Relaxed structures from a DFT study of Si substituting for Al at the Σ7 (321)[-111] symmetric tilt grain boundary in CsCl-type NiAl

They can include metastable forms and reference structures, such as a clean host or a free molecule. Learned potentials proposed many of the starting structures, and made any amorphous part.

A periodic cell (Al101Ni102Si), relaxed in r2SCAN with the first 30 atoms held:
204
Lattice="8.267 -6.1864 0 6.6136 6.1864 0 0 0 26.4882" pbc="T T T"
Ni 4.889 -1.065 0.619
Ni 9.85 -1.065 0.619
Al 2.415 -1.02 0.623
Al 7.375 -1.02 0.623
Al 12.336 -1.02 0.623
Ni 6.543 5.121 0.619
Al 7.396 -4.945 1.087
Al 4.09 1.241 1.087
Al 9.05 1.241 1.087
Ni 1.607 1.285 1.193
Ni 6.567 1.285 1.193
Ni 11.527 1.285 1.193
Al 2.444 1.019 24.663
Al 7.404 1.019 24.663
Al 12.364 1.019 24.663
Ni 3.351 -1.249 24.97
Al 5.839 -1.201 24.968
Ni 8.311 -1.249 24.97
Al 10.8 -1.201 24.968
Ni 13.272 -1.249 24.97
Al 7.493 4.985 24.968
Ni 8.145 -5.233 25.117
Ni 4.839 0.953 25.117
Ni 9.799 0.953 25.117
Ni 6.596 -3.211 26.038
Al 9.125 -3.242 26.006
Al 5.818 2.944 26.006
Al 10.779 2.944 26.006
Ni 3.29 2.975 26.038
Ni 8.25 2.975 26.038
Ni 6.43 -2.782 2.07
Ni 11.391 -2.782 2.072
Al 3.993 -2.744 2.137
Al 8.955 -2.745 2.139
Al 5.647 3.443 2.14
Ni 8.083 3.406 2.071
Al 0.766 -0.501 2.801
Ni 3.262 -0.469 2.776
Al 5.726 -0.501 2.797
Ni 8.222 -0.469 2.776
Al 10.686 -0.503 2.799
Ni 13.182 -0.469 2.778
Ni 8.142 -4.513 3.532
Ni 4.835 1.674 3.53
Ni 9.795 1.674 3.528
Al 2.366 1.673 3.561
Al 7.327 1.674 3.556
Al 12.287 1.673 3.557
Al 7.339 -2.286 4.319
Al 12.299 -2.287 4.323
Al 8.992 3.902 4.318
Ni 4.873 -2.291 4.359
Ni 9.832 -2.294 4.365
Ni 6.528 3.894 4.366
Ni 1.57 -0.08 5.083
Al 4.046 -0.077 5.095
Ni 6.53 -0.077 5.071
Al 9.007 -0.079 5.091
Ni 11.49 -0.079 5.075
Al 13.969 -0.079 5.098
Ni 6.52 -4.057 5.861
Al 8.997 -4.071 5.868
Ni 3.212 2.126 5.866
Al 5.69 2.118 5.863
Ni 8.175 2.131 5.856
Al 10.651 2.119 5.86
Ni 3.236 -1.861 6.606
Ni 8.196 -1.862 6.611
Al 5.71 -1.846 6.63
Al 10.671 -1.844 6.637
Ni 4.894 4.324 6.616
Al 7.365 4.341 6.646
Al 7.325 0.364 7.345
Ni 8.14 -5.842 7.412
Al 2.367 0.363 7.369
Ni 4.834 0.351 7.404
Ni 9.792 0.355 7.396
Al 12.286 0.361 7.351
Al 4.04 2.569 8.144
Al 8.997 2.571 8.144
Ni 4.868 -3.582 8.191
Al 7.349 -3.621 8.15
Ni 9.829 -3.578 8.198
Ni 6.514 2.602 8.198
Al 4.074 -1.392 8.949
Ni 6.6 -1.417 8.897
Ni 11.564 -1.417 8.911
Ni 8.257 4.774 8.931
Al 9.035 -1.377 8.962
Al 5.731 4.791 8.985
Al 8.965 -5.447 9.644
Al 5.649 0.723 9.639
Al 10.611 0.737 9.632
Ni 8.065 0.8 9.6
Ni 13.038 0.789 9.603
Ni 3.145 0.806 9.655
Ni 8.214 -3.137 10.413
Ni 4.872 2.978 10.435
Ni 9.859 3.031 10.404
Al 5.723 -3.027 10.489
Al 10.677 -3.022 10.478
Al 7.375 3.146 10.492
Al 2.524 -1.011 11.423
Al 7.443 -1 11.413
Al 12.435 -1.007 11.412
Al 7.384 -4.959 11.725
Si 4.075 1.218 11.723
Al 9.026 1.209 11.722
Ni 1.647 1.272 11.726
Ni 6.531 1.274 11.73
Ni 11.52 1.266 11.721
Ni 10.035 -0.943 11.895
Ni 6.754 5.278 11.915
Ni 5.034 -0.855 11.985
Ni 11.6 -3.016 12.756
Al 4.089 -2.93 12.756
Ni 6.605 -2.943 12.788
Al 9.044 -2.935 12.761
Ni 8.271 3.22 12.795
Al 5.756 3.282 12.76
Ni 4.999 1.086 13.816
Ni 8.341 -5.122 13.861
Al 2.544 1.012 13.863
Al 7.495 1.023 13.86
Al 12.46 1.029 13.86
Ni 9.984 1.063 13.859
Al 10.791 -1.251 14.32
Al 7.482 4.944 14.35
Ni 8.309 -1.279 14.438
Ni 13.272 -1.275 14.445
Al 5.823 -1.238 14.363
Ni 3.342 -1.295 14.452
Ni 6.795 -3.407 15.315
Ni 3.479 2.782 15.311
Ni 8.442 2.774 15.321
Al 9.227 -3.44 15.382
Al 5.913 2.746 15.377
Al 10.88 2.741 15.382
Ni 1.702 0.474 16.021
Al 4.194 0.506 16.032
Ni 6.654 0.48 16.011
Al 9.151 0.502 16.04
Ni 11.618 0.467 16.012
Al 14.113 0.506 16.042
Al 2.585 -1.672 16.804
Ni 5.077 -1.673 16.776
Al 7.546 -1.667 16.8
Ni 10.04 -1.671 16.77
Al 12.507 -1.672 16.8
Ni 6.731 4.514 16.774
Al 5.879 -3.897 17.562
Ni 8.345 -3.888 17.606
Al 2.573 2.292 17.562
Ni 5.038 2.296 17.605
Al 7.531 2.29 17.565
Ni 9.997 2.295 17.608
Al 0.905 0.084 18.335
Ni 3.383 0.087 18.312
Al 5.867 0.084 18.333
Ni 8.347 0.085 18.319
Al 10.827 0.083 18.333
Ni 13.303 0.085 18.316
Al 4.219 -2.11 19.105
Ni 6.695 -2.122 19.101
Al 9.18 -2.11 19.104
Ni 11.655 -2.123 19.103
Al 5.872 4.075 19.105
Ni 8.347 4.064 19.104
Al 7.504 -4.334 19.88
Ni 9.975 -4.315 19.852
Al 4.197 1.852 19.88
Ni 6.668 1.87 19.855
Al 9.157 1.853 19.881
Ni 11.628 1.87 19.852
Al 2.588 -0.352 20.59
Al 7.547 -0.353 20.592
Al 12.508 -0.353 20.591
Ni 5.081 -0.342 20.644
Ni 10.041 -0.343 20.643
Ni 6.735 5.844 20.644
Al 5.868 -2.56 21.391
Ni 8.349 -2.598 21.435
Al 10.828 -2.56 21.392
Ni 5.042 3.588 21.436
Al 7.521 3.627 21.392
Ni 10.003 3.589 21.435
Ni 6.614 -4.76 22.157
Al 9.134 -4.792 22.212
Ni 3.307 1.426 22.156
Al 5.827 1.394 22.213
Ni 8.267 1.426 22.157
Al 10.788 1.395 22.212
Ni 1.837 -0.782 22.843
Ni 6.797 -0.783 22.844
Ni 11.757 -0.782 22.843
Al 4.259 -0.728 22.877
Al 9.219 -0.728 22.877
Al 5.912 5.458 22.877
Al 7.481 -3.129 23.729
Ni 4.996 -3.029 23.657
Ni 9.956 -3.029 23.658
Al 4.174 3.058 23.729
Al 9.134 3.058 23.729
Ni 6.649 3.157 23.658

A periodic cell (Al101Ni102Si), relaxed in r2SCAN with the first 30 atoms held:
204
Lattice="8.267 -6.1864 0 6.6136 6.1864 0 0 0 26.4882" pbc="T T T"
Ni 4.889 -1.065 0.619
Ni 9.85 -1.065 0.619
Al 2.415 -1.02 0.623
Al 7.375 -1.02 0.623
Al 12.336 -1.02 0.623
Ni 6.543 5.121 0.619
Al 7.396 -4.945 1.087
Al 4.09 1.241 1.087
Al 9.05 1.241 1.087
Ni 1.607 1.285 1.193
Ni 6.567 1.285 1.193
Ni 11.527 1.285 1.193
Al 2.444 1.019 24.663
Al 7.404 1.019 24.663
Al 12.364 1.019 24.663
Ni 3.351 -1.249 24.97
Al 5.839 -1.201 24.968
Ni 8.311 -1.249 24.97
Al 10.8 -1.201 24.968
Ni 13.272 -1.249 24.97
Al 7.493 4.985 24.968
Ni 8.145 -5.233 25.117
Ni 4.839 0.953 25.117
Ni 9.799 0.953 25.117
Ni 6.596 -3.211 26.038
Al 9.125 -3.242 26.006
Al 5.818 2.944 26.006
Al 10.779 2.944 26.006
Ni 3.29 2.975 26.038
Ni 8.25 2.975 26.038
Ni 6.432 -2.786 2.075
Al 8.955 -2.75 2.14
Ni 11.392 -2.786 2.07
Al 3.997 -2.749 2.14
Al 5.649 3.438 2.138
Ni 8.085 3.402 2.071
Al 0.767 -0.507 2.8
Ni 3.262 -0.475 2.774
Al 5.728 -0.511 2.799
Ni 8.223 -0.48 2.78
Al 10.688 -0.51 2.8
Ni 13.183 -0.477 2.781
Ni 8.146 -4.521 3.537
Ni 4.838 1.664 3.526
Ni 9.796 1.664 3.529
Al 2.369 1.664 3.558
Al 7.329 1.663 3.556
Al 12.291 1.662 3.562
Al 7.345 -2.301 4.327
Al 12.304 -2.301 4.322
Al 8.996 3.888 4.319
Ni 4.879 -2.308 4.367
Ni 9.844 -2.31 4.363
Ni 6.531 3.883 4.36
Ni 1.575 -0.092 5.08
Al 4.049 -0.094 5.087
Ni 6.536 -0.098 5.075
Al 9.012 -0.098 5.096
Ni 11.496 -0.102 5.08
Al 13.973 -0.093 5.102
Ni 6.526 -4.076 5.872
Al 9.002 -4.085 5.873
Ni 3.217 2.111 5.862
Al 5.694 2.101 5.854
Ni 8.178 2.11 5.857
Al 10.652 2.094 5.855
Ni 3.247 -1.881 6.608
Al 5.72 -1.863 6.646
Ni 8.198 -1.877 6.622
Al 10.674 -1.871 6.647
Ni 4.898 4.298 6.617
Al 7.369 4.324 6.63
Ni 8.151 -5.857 7.42
Al 2.372 0.343 7.366
Ni 4.834 0.337 7.375
Al 7.327 0.337 7.353
Ni 9.797 0.322 7.404
Al 12.293 0.328 7.358
Al 9.007 2.541 8.147
Ni 4.868 -3.625 8.162
Al 7.357 -3.643 8.159
Ni 9.83 -3.606 8.209
Al 4.039 2.541 8.159
Ni 6.525 2.586 8.175
Al 4.092 -1.419 8.948
Ni 11.562 -1.449 8.934
Ni 8.248 4.737 8.894
Ni 6.597 -1.433 8.957
Al 9.046 -1.411 8.984
Al 5.74 4.768 8.982
Ni 3.13 0.733 9.645
Al 5.649 0.748 9.601
Al 10.618 0.714 9.642
Ni 13.05 0.74 9.616
Ni 8.076 0.769 9.604
Al 8.977 -5.477 9.673
Al 5.755 -3.162 10.429
Ni 8.233 -3.181 10.429
Ni 4.902 3.011 10.436
Ni 9.886 3.023 10.412
Al 10.695 -3.098 10.502
Al 7.381 3.089 10.476
Al 2.453 -1.044 11.358
Ni 5.014 -1.02 11.364
Al 7.466 -1.029 11.429
Al 12.414 -1.033 11.442
Ni 6.518 1.209 11.728
Al 9.021 1.2 11.729
Ni 11.506 1.244 11.749
Al 7.379 -4.996 11.752
Ni 1.619 1.224 11.824
Al 4.066 1.152 11.768
Ni 6.69 5.205 11.833
Ni 10.023 -0.961 11.854
Al 4.096 -2.865 12.73
Ni 6.578 -2.952 12.76
Ni 11.552 -3.008 12.823
Al 9.018 -2.923 12.762
Al 5.741 3.229 12.763
Ni 8.284 3.231 12.779
Ni 8.376 -5.107 13.883
Si 2.547 1.094 13.912
Ni 4.97 1.111 13.907
Al 7.478 1.07 13.871
Ni 9.975 1.116 13.864
Al 12.459 1.057 13.878
Al 5.804 -1.194 14.284
Al 10.775 -1.205 14.317
Al 7.473 4.958 14.299
Ni 13.268 -1.256 14.424
Ni 3.332 -1.157 14.43
Ni 8.285 -1.249 14.414
Ni 6.788 -3.361 15.293
Ni 3.443 2.781 15.326
Ni 8.435 2.826 15.311
Al 9.216 -3.397 15.384
Al 5.903 2.787 15.392
Al 10.869 2.807 15.355
Ni 1.702 0.509 15.966
Ni 6.632 0.498 16.014
Al 9.133 0.539 16.031
Ni 11.598 0.51 16.014
Al 14.1 0.541 16.039
Al 4.184 0.533 16.075
Al 2.577 -1.635 16.798
Ni 5.071 -1.64 16.772
Al 7.533 -1.636 16.794
Ni 10.026 -1.634 16.771
Al 12.494 -1.638 16.788
Ni 6.731 4.557 16.758
Al 5.869 -3.863 17.549
Ni 8.33 -3.85 17.605
Al 2.554 2.323 17.575
Ni 5.019 2.329 17.608
Al 7.522 2.322 17.557
Ni 9.991 2.333 17.59
Al 0.897 0.117 18.323
Ni 3.37 0.112 18.325
Al 5.86 0.111 18.339
Ni 8.337 0.113 18.309
Al 10.817 0.114 18.331
Ni 13.293 0.115 18.308
Al 4.213 -2.086 19.101
Ni 6.689 -2.099 19.102
Al 9.174 -2.083 19.104
Ni 11.654 -2.094 19.103
Al 5.869 4.104 19.096
Ni 8.343 4.094 19.098
Ni 6.665 1.896 19.847
Ni 11.624 1.895 19.845
Al 7.499 -4.312 19.875
Ni 9.969 -4.295 19.853
Al 4.193 1.876 19.883
Al 9.153 1.877 19.871
Al 2.581 -0.334 20.594
Ni 5.077 -0.326 20.645
Al 7.544 -0.332 20.589
Ni 10.036 -0.322 20.643
Al 12.503 -0.331 20.589
Ni 6.728 5.863 20.641
Ni 8.347 -2.581 21.435
Al 5.865 -2.543 21.391
Al 10.825 -2.542 21.391
Ni 5.041 3.609 21.435
Al 7.519 3.645 21.388
Ni 10.001 3.605 21.435
Ni 8.266 1.442 22.15
Al 9.132 -4.779 22.209
Ni 6.612 -4.745 22.152
Ni 3.304 1.441 22.154
Al 5.826 1.409 22.207
Al 10.786 1.409 22.207
Ni 1.835 -0.771 22.846
Ni 6.796 -0.769 22.843
Ni 11.756 -0.768 22.843
Al 4.258 -0.713 22.88
Al 9.218 -0.713 22.879
Al 5.911 5.474 22.88
Al 7.48 -3.123 23.729
Ni 4.995 -3.024 23.656
Ni 9.955 -3.023 23.656
Al 4.173 3.063 23.728
Al 9.133 3.062 23.728
Ni 6.649 3.164 23.655

A periodic cell (Al101Ni102Si), relaxed in r2SCAN with the first 30 atoms held:
204
Lattice="8.267 -6.1864 0 6.6136 6.1864 0 0 0 26.4882" pbc="T T T"
Ni 4.889 -1.065 0.619
Ni 9.85 -1.065 0.619
Al 2.415 -1.02 0.623
Al 7.375 -1.02 0.623
Al 12.336 -1.02 0.623
Ni 6.543 5.121 0.619
Al 7.396 -4.945 1.087
Al 4.09 1.241 1.087
Al 9.05 1.241 1.087
Ni 1.607 1.285 1.193
Ni 6.567 1.285 1.193
Ni 11.527 1.285 1.193
Al 2.444 1.019 24.663
Al 7.404 1.019 24.663
Al 12.364 1.019 24.663
Ni 3.351 -1.249 24.97
Al 5.839 -1.201 24.968
Ni 8.311 -1.249 24.97
Al 10.8 -1.201 24.968
Ni 13.272 -1.249 24.97
Al 7.493 4.985 24.968
Ni 8.145 -5.233 25.117
Ni 4.839 0.953 25.117
Ni 9.799 0.953 25.117
Ni 6.596 -3.211 26.038
Al 9.125 -3.242 26.006
Al 5.818 2.944 26.006
Al 10.779 2.944 26.006
Ni 3.29 2.975 26.038
Ni 8.25 2.975 26.038
Ni 6.432 -2.782 2.071
Ni 11.39 -2.782 2.072
Al 3.995 -2.743 2.14
Al 8.954 -2.744 2.139
Al 5.647 3.443 2.138
Ni 8.084 3.405 2.071
Al 0.765 -0.501 2.797
Ni 3.262 -0.468 2.777
Al 5.725 -0.502 2.799
Ni 8.221 -0.469 2.776
Al 10.686 -0.501 2.798
Ni 13.181 -0.468 2.777
Ni 8.141 -4.512 3.53
Ni 4.835 1.675 3.53
Ni 9.794 1.674 3.53
Al 2.367 1.674 3.559
Al 7.326 1.673 3.557
Al 12.287 1.675 3.559
Al 7.339 -2.286 4.322
Al 12.3 -2.285 4.32
Al 8.993 3.902 4.32
Ni 4.872 -2.29 4.367
Ni 9.834 -2.292 4.364
Ni 6.527 3.893 4.361
Ni 1.566 -0.077 5.072
Al 4.046 -0.076 5.097
Ni 6.529 -0.078 5.077
Al 9.006 -0.079 5.093
Ni 11.487 -0.079 5.075
Al 13.965 -0.079 5.093
Ni 6.518 -4.056 5.864
Al 8.996 -4.068 5.864
Ni 3.214 2.134 5.864
Al 5.689 2.118 5.865
Ni 8.173 2.127 5.857
Al 10.65 2.118 5.862
Ni 3.238 -1.863 6.615
Ni 8.2 -1.86 6.614
Al 5.712 -1.841 6.64
Al 10.672 -1.843 6.641
Ni 4.89 4.321 6.614
Al 7.362 4.34 6.632
Al 2.361 0.364 7.344
Al 12.28 0.36 7.349
Ni 8.132 -5.839 7.401
Ni 9.788 0.349 7.4
Ni 4.827 0.356 7.41
Al 7.321 0.362 7.355
Al 7.351 -3.614 8.149
Al 9.002 2.566 8.145
Ni 4.87 -3.58 8.192
Ni 9.831 -3.573 8.193
Al 4.043 2.572 8.164
Ni 6.519 2.607 8.197
Ni 6.604 -1.417 8.919
Ni 11.56 -1.416 8.923
Ni 8.257 4.767 8.895
Al 4.082 -1.385 8.974
Al 9.039 -1.383 8.977
Al 5.728 4.8 8.964
Al 8.956 -5.447 9.625
Al 5.653 0.738 9.645
Al 10.609 0.743 9.635
Ni 3.104 0.787 9.594
Ni 8.069 0.8 9.609
Ni 13.033 0.801 9.596
Ni 8.217 -3.153 10.419
Ni 9.864 3.04 10.412
Al 5.731 -3.043 10.493
Al 10.693 -3.048 10.497
Ni 4.923 3.052 10.464
Al 7.388 3.151 10.478
Al 2.465 -1.02 11.419
Al 7.462 -1.004 11.43
Al 12.42 -0.995 11.419
Al 7.382 -4.99 11.724
Ni 1.589 1.246 11.724
Al 4.05 1.185 11.713
Al 9.032 1.215 11.729
Ni 11.516 1.268 11.728
Ni 6.542 1.305 11.751
Ni 5.064 -0.947 11.9
Ni 10.034 -0.943 11.927
Ni 6.674 5.192 12.036
Si 5.734 3.228 12.719
Ni 6.613 -2.972 12.8
Ni 11.658 -2.968 12.8
Al 4.058 -2.937 12.765
Al 9.058 -2.948 12.766
Ni 8.198 3.203 12.813
Ni 5.027 1.129 13.847
Ni 8.335 -5.119 13.867
Al 2.536 1.023 13.866
Al 7.513 0.998 13.872
Al 12.461 1.011 13.862
Ni 9.99 1.057 13.869
Ni 13.283 -1.348 14.31
Al 5.82 -1.231 14.333
Ni 3.349 -1.288 14.45
Ni 8.306 -1.295 14.436
Al 10.787 -1.255 14.35
Al 7.497 4.947 14.391
Ni 6.789 -3.417 15.321
Ni 3.476 2.768 15.334
Ni 8.453 2.763 15.337
Al 9.222 -3.444 15.39
Al 10.887 2.743 15.383
Al 5.935 2.759 15.357
Ni 1.705 0.477 16.029
Al 4.199 0.503 16.033
Ni 6.657 0.481 16.015
Al 9.157 0.494 16.048
Ni 11.622 0.474 16.021
Al 14.112 0.487 16.032
Al 2.592 -1.672 16.807
Ni 5.085 -1.671 16.77
Al 7.548 -1.673 16.8
Ni 10.046 -1.675 16.776
Al 12.516 -1.671 16.776
Ni 6.738 4.504 16.783
Al 5.88 -3.898 17.566
Ni 8.344 -3.895 17.611
Al 2.573 2.29 17.572
Ni 5.042 2.301 17.596
Al 7.533 2.285 17.57
Ni 9.995 2.3 17.611
Al 0.907 0.08 18.339
Ni 3.386 0.086 18.315
Al 5.867 0.084 18.334
Ni 8.345 0.08 18.32
Al 10.828 0.082 18.335
Ni 13.303 0.078 18.306
Al 4.223 -2.11 19.105
Ni 6.698 -2.124 19.103
Al 9.182 -2.113 19.106
Ni 11.659 -2.122 19.097
Al 5.874 4.073 19.105
Ni 8.352 4.059 19.108
Al 7.503 -4.339 19.88
Ni 9.975 -4.318 19.856
Al 9.158 1.849 19.884
Al 4.199 1.853 19.877
Ni 6.669 1.867 19.855
Ni 11.627 1.869 19.852
Al 2.59 -0.353 20.592
Al 7.549 -0.355 20.593
Al 12.51 -0.354 20.589
Ni 5.082 -0.341 20.643
Ni 10.043 -0.344 20.645
Ni 6.737 5.84 20.645
Al 5.868 -2.562 21.391
Ni 8.35 -2.6 21.434
Al 10.83 -2.561 21.39
Ni 5.043 3.588 21.434
Al 7.522 3.624 21.394
Ni 10.003 3.588 21.434
Ni 6.614 -4.761 22.158
Al 9.134 -4.794 22.214
Ni 3.308 1.426 22.156
Al 5.827 1.393 22.214
Ni 8.267 1.424 22.161
Al 10.788 1.394 22.213
Ni 1.838 -0.783 22.843
Ni 6.798 -0.784 22.843
Ni 11.758 -0.783 22.842
Al 4.259 -0.729 22.877
Al 9.22 -0.73 22.877
Al 5.912 5.457 22.877
Al 7.481 -3.129 23.729
Ni 4.997 -3.029 23.657
Ni 9.957 -3.03 23.657
Al 4.174 3.058 23.729
Al 9.135 3.058 23.73
Ni 6.65 3.156 23.659

A periodic cell (Al101Ni102Si), relaxed in r2SCAN with the first 30 atoms held:
204
Lattice="8.267 -6.1864 0 6.6136 6.1864 0 0 0 26.4882" pbc="T T T"
Ni 4.889 -1.065 0.619
Ni 9.85 -1.065 0.619
Al 2.415 -1.02 0.623
Al 7.375 -1.02 0.623
Al 12.336 -1.02 0.623
Ni 6.543 5.121 0.619
Al 7.396 -4.945 1.087
Al 4.09 1.241 1.087
Al 9.05 1.241 1.087
Ni 1.607 1.285 1.193
Ni 6.567 1.285 1.193
Ni 11.527 1.285 1.193
Al 2.444 1.019 24.663
Al 7.404 1.019 24.663
Al 12.364 1.019 24.663
Ni 3.351 -1.249 24.97
Al 5.839 -1.201 24.968
Ni 8.311 -1.249 24.97
Al 10.8 -1.201 24.968
Ni 13.272 -1.249 24.97
Al 7.493 4.985 24.968
Ni 8.145 -5.233 25.117
Ni 4.839 0.953 25.117
Ni 9.799 0.953 25.117
Ni 6.596 -3.211 26.038
Al 9.125 -3.242 26.006
Al 5.818 2.944 26.006
Al 10.779 2.944 26.006
Ni 3.29 2.975 26.038
Ni 8.25 2.975 26.038
Ni 6.434 -2.782 2.072
Ni 11.394 -2.781 2.071
Al 3.998 -2.745 2.139
Al 8.958 -2.744 2.139
Al 5.651 3.442 2.138
Ni 8.087 3.405 2.071
Al 0.769 -0.503 2.797
Ni 3.265 -0.47 2.776
Al 5.729 -0.503 2.798
Ni 8.225 -0.47 2.777
Al 10.689 -0.502 2.799
Ni 13.185 -0.47 2.776
Ni 8.147 -4.513 3.529
Ni 4.84 1.673 3.528
Ni 9.801 1.673 3.529
Al 2.372 1.673 3.557
Al 7.332 1.672 3.558
Al 12.293 1.672 3.559
Al 7.347 -2.288 4.321
Al 12.307 -2.287 4.319
Al 8.999 3.899 4.319
Ni 4.88 -2.294 4.364
Ni 9.841 -2.294 4.363
Ni 6.534 3.892 4.362
Ni 1.577 -0.081 5.072
Al 4.055 -0.08 5.092
Ni 6.537 -0.081 5.075
Al 9.015 -0.081 5.094
Ni 11.498 -0.082 5.076
Al 13.975 -0.079 5.093
Ni 6.53 -4.059 5.863
Al 9.006 -4.071 5.862
Ni 3.223 2.128 5.859
Al 5.7 2.116 5.862
Ni 8.183 2.127 5.861
Al 10.66 2.115 5.863
Ni 3.251 -1.866 6.609
Ni 8.212 -1.867 6.614
Al 5.724 -1.848 6.637
Al 10.683 -1.847 6.638
Ni 4.903 4.322 6.607
Al 7.375 4.339 6.634
Al 2.374 0.358 7.346
Al 7.335 0.358 7.349
Ni 8.149 -5.838 7.404
Ni 4.841 0.346 7.399
Ni 9.802 0.346 7.402
Al 12.296 0.359 7.352
Al 4.055 2.566 8.145
Al 9.016 2.565 8.149
Ni 4.884 -3.582 8.194
Al 7.364 -3.621 8.154
Ni 9.841 -3.583 8.19
Ni 6.535 2.605 8.196
Ni 6.618 -1.422 8.912
Ni 11.577 -1.418 8.918
Ni 8.272 4.765 8.905
Al 4.096 -1.389 8.969
Al 9.058 -1.388 8.974
Al 5.747 4.796 8.962
Al 8.971 -5.454 9.638
Al 5.667 0.733 9.631
Al 10.627 0.738 9.634
Ni 3.126 0.788 9.596
Ni 8.09 0.79 9.599
Ni 13.052 0.788 9.607
Ni 8.238 -3.149 10.424
Ni 4.927 3.026 10.407
Ni 9.885 3.037 10.414
Al 5.751 -3.052 10.49
Al 10.713 -3.053 10.481
Al 7.401 3.149 10.495
Al 2.518 -1.01 11.418
Al 7.48 -1.013 11.412
Al 12.457 -1.012 11.42
Al 7.4 -4.974 11.741
Al 4.088 1.203 11.72
Al 9.045 1.21 11.726
Ni 1.615 1.267 11.727
Ni 6.575 1.255 11.726
Ni 11.535 1.252 11.729
Ni 10.046 -0.953 11.859
Ni 5.09 -0.946 11.896
Ni 6.751 5.26 11.962
Ni 6.639 -2.963 12.799
Ni 11.614 -2.963 12.775
Al 4.107 -2.939 12.761
Al 9.086 -2.935 12.786
Al 5.769 3.243 12.761
Ni 8.291 3.22 12.807
Ni 8.355 -5.046 13.909
Al 2.544 1.026 13.854
Al 7.504 1.009 13.871
Al 12.467 1.04 13.874
Ni 5.026 1.066 13.868
Ni 9.989 1.075 13.868
Al 5.832 -1.242 14.345
Al 10.795 -1.228 14.303
Ni 3.35 -1.281 14.44
Ni 13.265 -1.287 14.431
Al 7.479 4.955 14.359
Ni 8.329 -1.335 14.496
Ni 6.846 -3.401 15.326
Ni 3.397 2.78 15.322
Ni 8.433 2.781 15.325
Si 9.207 -3.443 15.41
Al 5.884 2.747 15.386
Al 10.878 2.751 15.385
Ni 1.672 0.539 16.011
Al 4.18 0.509 16.044
Ni 6.645 0.482 16.025
Al 9.143 0.507 16.046
Ni 11.6 0.464 16.015
Al 14.085 0.485 16.047
Ni 10.003 -1.713 16.715
Al 2.568 -1.652 16.794
Ni 5.059 -1.667 16.778
Al 7.518 -1.653 16.825
Al 12.485 -1.677 16.797
Ni 6.718 4.516 16.772
Al 5.869 -3.895 17.561
Ni 8.349 -3.875 17.55
Al 2.562 2.295 17.582
Ni 5.018 2.301 17.616
Al 7.518 2.297 17.566
Ni 9.989 2.303 17.606
Al 0.89 0.09 18.334
Ni 3.371 0.092 18.321
Al 5.851 0.09 18.341
Ni 8.329 0.095 18.321
Al 10.808 0.074 18.324
Ni 13.281 0.082 18.312
Al 4.208 -2.107 19.106
Ni 6.683 -2.121 19.106
Al 9.169 -2.109 19.099
Ni 11.646 -2.123 19.108
Al 5.863 4.079 19.106
Ni 8.339 4.073 19.098
Ni 11.622 1.869 19.847
Al 7.499 -4.332 19.865
Ni 9.968 -4.313 19.856
Al 4.19 1.854 19.89
Ni 6.66 1.874 19.86
Al 9.15 1.857 19.879
Al 7.541 -0.351 20.593
Al 12.5 -0.351 20.59
Al 2.579 -0.35 20.593
Ni 5.074 -0.342 20.649
Ni 10.034 -0.343 20.637
Ni 6.726 5.849 20.643
Al 5.862 -2.562 21.39
Ni 8.343 -2.599 21.431
Al 10.822 -2.559 21.394
Ni 5.041 3.59 21.441
Al 7.518 3.631 21.391
Ni 9.997 3.59 21.435
Ni 6.611 -4.759 22.151
Al 9.13 -4.79 22.211
Ni 3.304 1.426 22.164
Al 5.823 1.394 22.218
Ni 8.263 1.428 22.156
Al 10.784 1.395 22.209
Ni 1.834 -0.781 22.845
Ni 6.794 -0.784 22.843
Ni 11.755 -0.781 22.843
Al 4.256 -0.73 22.878
Al 9.216 -0.729 22.875
Al 5.91 5.462 22.878
Al 7.479 -3.129 23.728
Ni 4.995 -3.03 23.657
Ni 9.954 -3.03 23.659
Al 4.172 3.059 23.731
Al 9.133 3.058 23.729
Ni 6.648 3.159 23.657
